Relaxed structures: P21 Te2O5(001) on F-43m GaP(110)

4 cells of Te2O5(001) on 5 of GaP(110), with [100] along [001]; the film is strained by +2.6% and +1.2% in the plane and −3.0% along its normal. The learned potential PET-MAD placed the film on the substrate, for up to three pairs of terminations. DFT then relaxed up to 6 Å on each side of the interface, with the rest of the substrate held and the rest of the film rigid, and the same atoms of each slab alone.

The interface (50 Ga, 120 O, 50 P and 48 Te atoms), relaxed in r2SCAN+rVV10:
268
Lattice="0 5.4344 0 -19.2136 0 0 0 0 56" pbc="T T F"
P -15.377 1.202 7.263
P -11.534 1.202 7.263
P -7.692 1.202 7.263
P -3.849 1.202 7.263
P -0.006 1.202 7.263
Ga -17.298 2.338 7.863
Ga -13.455 2.338 7.863
Ga -9.613 2.338 7.863
Ga -5.77 2.338 7.863
Ga -1.927 2.338 7.863
Ga -15.371 0.001 9.312
Ga -11.529 0.001 9.312
Ga -7.686 0.001 9.312
Ga -3.843 0.001 9.312
Ga 0 0.001 9.312
P -17.294 4.078 9.398
P -13.452 4.078 9.398
P -9.609 4.078 9.398
P -5.766 4.078 9.398
P -1.923 4.078 9.398
P -15.371 1.336 11.289
P -11.529 1.336 11.289
P -7.686 1.336 11.289
P -3.843 1.336 11.289
P -0.001 1.336 11.289
Ga -17.291 2.704 11.326
Ga -13.448 2.704 11.326
Ga -9.606 2.704 11.326
Ga -5.763 2.704 11.326
Ga -1.92 2.704 11.326
Ga -15.371 0 13.225
Ga -11.528 0 13.225
Ga -7.685 0 13.225
Ga -3.843 0 13.225
Ga 0 0 13.225
P -17.292 4.076 13.225
P -13.45 4.076 13.225
P -9.607 4.076 13.225
P -5.764 4.076 13.225
P -1.921 4.076 13.225
P -15.371 1.359 15.147
P -11.528 1.359 15.147
P -7.685 1.359 15.147
P -3.843 1.359 15.147
P 0 1.359 15.147
Ga -17.292 2.717 15.147
Ga -13.45 2.717 15.147
Ga -9.607 2.717 15.147
Ga -5.764 2.717 15.147
Ga -1.921 2.717 15.147
Ga -15.371 0 17.068
Ga -11.528 0 17.068
Ga -7.685 0 17.068
Ga -3.843 0 17.068
Ga 0 0 17.068
P -17.292 4.076 17.068
P -13.45 4.076 17.068
P -9.607 4.076 17.068
P -5.764 4.076 17.068
P -1.921 4.076 17.068
P -15.371 1.359 18.989
P -11.528 1.359 18.989
P -7.685 1.359 18.989
P -3.843 1.359 18.989
P 0 1.359 18.989
Ga -17.292 2.717 18.989
Ga -13.45 2.717 18.989
Ga -9.607 2.717 18.989
Ga -5.764 2.717 18.989
Ga -1.921 2.717 18.989
Ga -7.675 0.001 20.886
Ga -3.862 0.005 20.923
P -17.313 4.043 20.948
P -13.462 4.087 20.883
P -9.604 4.085 20.896
P -5.771 4.057 20.938
Ga -15.397 5.408 20.887
Ga -11.513 5.433 20.906
Ga -0.038 5.418 20.92
P -1.942 4.043 20.959
P -11.518 1.401 22.8
P -7.732 1.361 22.767
P -3.891 1.351 22.849
Ga -13.433 2.714 22.77
P -15.361 1.307 22.867
P -0.046 1.292 22.886
Ga -17.332 2.635 22.861
Ga -5.822 2.743 22.937
Ga -9.607 2.781 22.854
Ga -1.966 2.722 22.957
Ga -15.385 5.018 24.45
Ga -7.803 5.329 24.604
Ga -11.376 0.074 24.702
P -13.284 4.086 24.706
Ga -19.196 5.228 24.736
Ga -3.957 5.29 24.681
P -17.298 3.828 24.92
P -9.678 3.952 24.871
P -5.9 4.007 24.941
P -1.99 3.989 24.984
O -8.093 1.315 25.839
O -13.093 3.023 25.872
O -3.952 1.198 26.052
O -18.8 1.028 26.163
O -11.493 0.873 26.431
Te -17.147 1.552 26.837
Te -2.404 1.713 26.946
Te -6.779 1.859 27.026
Te -11.377 2.606 27.093
O -17.848 2.883 28.017
O -7.923 3.033 28.025
O -7.336 0.258 28.116
O -3.329 2.956 28.084
O -17.213 0.117 28.187
O -2.762 0.203 28.23
O -12.886 2.513 28.371
O -10.156 1.679 28.716
O -0.716 1.508 29.036
O -15.223 1.539 29.058
O -5.366 1.481 29.106
O -14.984 4.25 29.11
O -10.18 4.246 29.123
O -5.407 4.181 29.104
O -0.684 4.189 29.086
Te -8.985 2.867 29.649
Te -18.698 2.842 29.75
Te -4.206 2.867 29.792
Te -11.616 0.012 29.948
Te -16.272 0.105 29.87
Te -6.612 0.095 29.861
Te -1.845 0.114 29.886
Te -13.953 2.801 29.902
O -17.613 1.434 30.528
O -7.887 1.467 30.468
O -17.48 4.133 30.471
O -7.824 4.178 30.504
O -3.066 1.512 30.605
O -3.064 4.207 30.571
O -12.703 4.019 30.724
O -13.049 1.393 30.861
O -9.985 2.7 31.302
O -5.226 2.784 31.4
O -0.454 2.775 31.387
O -10.667 0.107 31.548
O -5.791 0.111 31.54
O -0.981 0.099 31.535
O -15.055 2.795 31.455
O -15.516 0.096 31.564
Te -14.462 1.498 32.767
Te -9.658 1.498 32.767
Te -4.855 1.498 32.767
Te -0.052 1.498 32.767
O -16.191 1.788 33.544
O -11.388 1.788 33.544
O -6.584 1.788 33.544
O -1.781 1.788 33.544
O -18.591 3.225 33.636
O -13.788 3.225 33.636
O -8.984 3.225 33.636
O -4.181 3.225 33.636
Te -16.863 3.512 34.413
Te -12.059 3.512 34.413
Te -7.256 3.512 34.413
Te -2.452 3.512 34.413
O -17.86 4.953 35.574
O -13.057 4.953 35.574
O -8.253 4.953 35.574
O -3.45 4.953 35.574
O -17.43 2.291 35.784
O -12.627 2.291 35.784
O -7.824 2.291 35.784
O -3.02 2.291 35.784
O -15.259 3.53 36.506
O -10.456 3.53 36.506
O -5.653 3.53 36.506
O -0.849 3.53 36.506
O -15.27 0.82 36.563
O -10.466 0.82 36.563
O -5.663 0.82 36.563
O -0.86 0.82 36.563
Te -18.803 4.935 37.178
Te -13.999 4.935 37.178
Te -9.196 4.935 37.178
Te -4.393 4.935 37.178
Te -16.401 2.175 37.401
Te -11.597 2.175 37.401
Te -6.794 2.175 37.401
Te -1.99 2.175 37.401
O -17.675 0.858 38.016
O -12.872 0.858 38.016
O -8.069 0.858 38.016
O -3.265 0.858 38.016
O -17.657 3.584 38.074
O -12.854 3.584 38.074
O -8.051 3.584 38.074
O -3.247 3.584 38.074
O -15.026 4.816 38.796
O -10.222 4.816 38.796
O -5.419 4.816 38.796
O -0.616 4.816 38.796
O -15.466 2.155 39.009
O -10.662 2.155 39.009
O -5.859 2.155 39.009
O -1.056 2.155 39.009
Te -14.462 3.591 40.161
Te -9.658 3.591 40.161
Te -4.855 3.591 40.161
Te -0.052 3.591 40.161
O -16.191 3.881 40.938
O -11.388 3.881 40.938
O -6.584 3.881 40.938
O -1.781 3.881 40.938
O -18.591 5.318 41.03
O -13.788 5.318 41.03
O -8.984 5.318 41.03
O -4.181 5.318 41.03
Te -16.863 0.171 41.808
Te -12.059 0.171 41.808
Te -7.256 0.171 41.808
Te -2.452 0.171 41.808
O -17.86 1.611 42.968
O -13.057 1.611 42.968
O -8.253 1.611 42.968
O -3.45 1.611 42.968
O -17.283 4.351 43.197
O -12.48 4.351 43.197
O -7.676 4.351 43.197
O -2.873 4.351 43.197
O -15.15 0.214 44.016
O -10.346 0.214 44.016
O -5.543 0.214 44.016
O -0.74 0.214 44.016
O -15.131 2.941 44.046
O -10.328 2.941 44.046
O -5.525 2.941 44.046
O -0.721 2.941 44.046
Te -18.673 1.589 44.67
Te -13.87 1.589 44.67
Te -9.066 1.589 44.67
Te -4.263 1.589 44.67
Te -16.296 4.283 44.848
Te -11.492 4.283 44.848
Te -6.689 4.283 44.848
Te -1.885 4.283 44.848
O -17.527 0.224 45.524
O -12.724 0.224 45.524
O -7.92 0.224 45.524
O -3.117 0.224 45.524
O -17.529 2.953 45.476
O -12.726 2.953 45.476
O -7.923 2.953 45.476
O -3.119 2.953 45.476
O -14.789 1.584 46.368
O -9.986 1.584 46.368
O -5.183 1.584 46.368
O -0.379 1.584 46.368
O -15.46 4.248 46.557
O -10.657 4.248 46.557
O -5.853 4.248 46.557
O -1.05 4.248 46.557
Te -14.656 0.185 47.728
Te -9.853 0.185 47.728
Te -5.049 0.185 47.728
Te -0.246 0.185 47.728
O -16.079 0.737 48.667
O -11.275 0.737 48.667
O -6.472 0.737 48.667
O -1.669 0.737 48.667

The strained slab of P21 Te2O5(001) alone (120 O and 48 Te atoms), relaxed in r2SCAN+rVV10:
168
Lattice="0 5.4344 0 -19.2136 0 0 0 0 35.84" pbc="T T F"
O -18.727 1.012 6.701
O -13.854 1.028 6.664
O -9.123 1.006 6.707
O -4.278 1.022 6.68
Te -17.231 1.521 7.518
Te -12.382 1.535 7.522
Te -7.626 1.519 7.517
Te -2.794 1.53 7.519
O -17.893 2.893 8.745
O -13.097 2.892 8.742
O -8.286 2.89 8.746
O -3.486 2.895 8.742
O -17.244 0.123 8.867
O -12.435 0.124 8.862
O -7.635 0.12 8.866
O -2.827 0.124 8.864
O -15.195 1.504 9.731
O -10.392 1.509 9.738
O -5.59 1.508 9.73
O -0.784 1.51 9.736
O -15.167 4.213 9.787
O -10.365 4.21 9.787
O -5.56 4.211 9.781
O -0.756 4.212 9.787
Te -18.766 2.869 10.422
Te -13.964 2.866 10.418
Te -9.161 2.868 10.423
Te -4.357 2.867 10.416
Te -16.336 0.128 10.556
Te -11.535 0.127 10.555
Te -6.725 0.128 10.554
Te -1.925 0.129 10.556
O -17.625 1.486 11.222
O -12.823 1.484 11.219
O -8.013 1.486 11.217
O -3.214 1.488 11.217
O -17.575 4.199 11.192
O -12.776 4.199 11.188
O -7.965 4.197 11.186
O -3.163 4.196 11.184
O -14.914 2.789 12.074
O -10.114 2.791 12.078
O -5.308 2.787 12.072
O -0.504 2.791 12.077
O -15.502 0.121 12.231
O -10.701 0.122 12.231
O -5.895 0.123 12.231
O -1.09 0.121 12.231
Te -14.511 1.508 13.439
Te -9.707 1.508 13.439
Te -4.904 1.508 13.439
Te -0.1 1.508 13.439
O -16.24 1.798 14.216
O -11.437 1.798 14.216
O -6.633 1.798 14.216
O -1.83 1.798 14.216
O -18.64 3.235 14.308
O -13.837 3.235 14.308
O -9.033 3.235 14.308
O -4.23 3.235 14.308
Te -16.911 3.522 15.086
Te -12.108 3.522 15.086
Te -7.304 3.522 15.086
Te -2.501 3.522 15.086
O -17.909 4.963 16.246
O -13.105 4.963 16.246
O -8.302 4.963 16.246
O -3.499 4.963 16.246
O -17.479 2.301 16.456
O -12.676 2.301 16.456
O -7.872 2.301 16.456
O -3.069 2.301 16.456
O -15.319 0.83 17.235
O -10.515 0.83 17.235
O -5.712 0.83 17.235
O -0.908 0.83 17.235
O -15.308 3.539 17.178
O -10.505 3.539 17.178
O -5.701 3.539 17.178
O -0.898 3.539 17.178
Te -18.852 4.945 17.851
Te -14.048 4.945 17.851
Te -9.245 4.945 17.851
Te -4.441 4.945 17.851
Te -16.45 2.185 18.073
Te -11.646 2.185 18.073
Te -6.843 2.185 18.073
Te -2.039 2.185 18.073
O -17.724 0.868 18.688
O -12.921 0.868 18.688
O -8.117 0.868 18.688
O -3.314 0.868 18.688
O -17.706 3.594 18.746
O -12.903 3.594 18.746
O -8.099 3.594 18.746
O -3.296 3.594 18.746
O -15.075 4.826 19.468
O -10.271 4.826 19.468
O -5.468 4.826 19.468
O -0.664 4.826 19.468
O -15.515 2.164 19.681
O -10.711 2.164 19.681
O -5.908 2.164 19.681
O -1.105 2.164 19.681
Te -14.511 3.601 20.834
Te -9.707 3.601 20.834
Te -4.904 3.601 20.834
Te -0.1 3.601 20.834
O -16.24 3.891 21.61
O -11.437 3.891 21.61
O -6.633 3.891 21.61
O -1.83 3.891 21.61
O -18.64 5.328 21.702
O -13.837 5.328 21.702
O -9.033 5.328 21.702
O -4.23 5.328 21.702
Te -16.911 0.181 22.48
Te -12.108 0.181 22.48
Te -7.304 0.181 22.48
Te -2.501 0.181 22.48
O -17.909 1.621 23.64
O -13.105 1.621 23.64
O -8.302 1.621 23.64
O -3.499 1.621 23.64
O -17.332 4.361 23.869
O -12.528 4.361 23.869
O -7.725 4.361 23.869
O -2.922 4.361 23.869
O -15.199 0.224 24.689
O -10.395 0.224 24.689
O -5.592 0.224 24.689
O -0.788 0.224 24.689
O -15.18 2.951 24.719
O -10.377 2.951 24.719
O -5.573 2.951 24.719
O -0.77 2.951 24.719
Te -18.722 1.599 25.342
Te -13.919 1.599 25.342
Te -9.115 1.599 25.342
Te -4.312 1.599 25.342
Te -16.344 4.293 25.52
Te -11.541 4.293 25.52
Te -6.737 4.293 25.52
Te -1.934 4.293 25.52
O -17.578 2.962 26.149
O -12.775 2.962 26.149
O -7.971 2.962 26.149
O -3.168 2.962 26.149
O -17.576 0.234 26.196
O -12.772 0.234 26.196
O -7.969 0.234 26.196
O -3.166 0.234 26.196
O -14.838 1.594 27.04
O -10.035 1.594 27.04
O -5.231 1.594 27.04
O -0.428 1.594 27.04
O -15.509 4.258 27.229
O -10.706 4.258 27.229
O -5.902 4.258 27.229
O -1.099 4.258 27.229
Te -14.705 0.195 28.4
Te -9.901 0.195 28.4
Te -5.098 0.195 28.4
Te -0.295 0.195 28.4
O -16.128 0.747 29.339
O -11.324 0.747 29.339
O -6.521 0.747 29.339
O -1.717 0.747 29.339
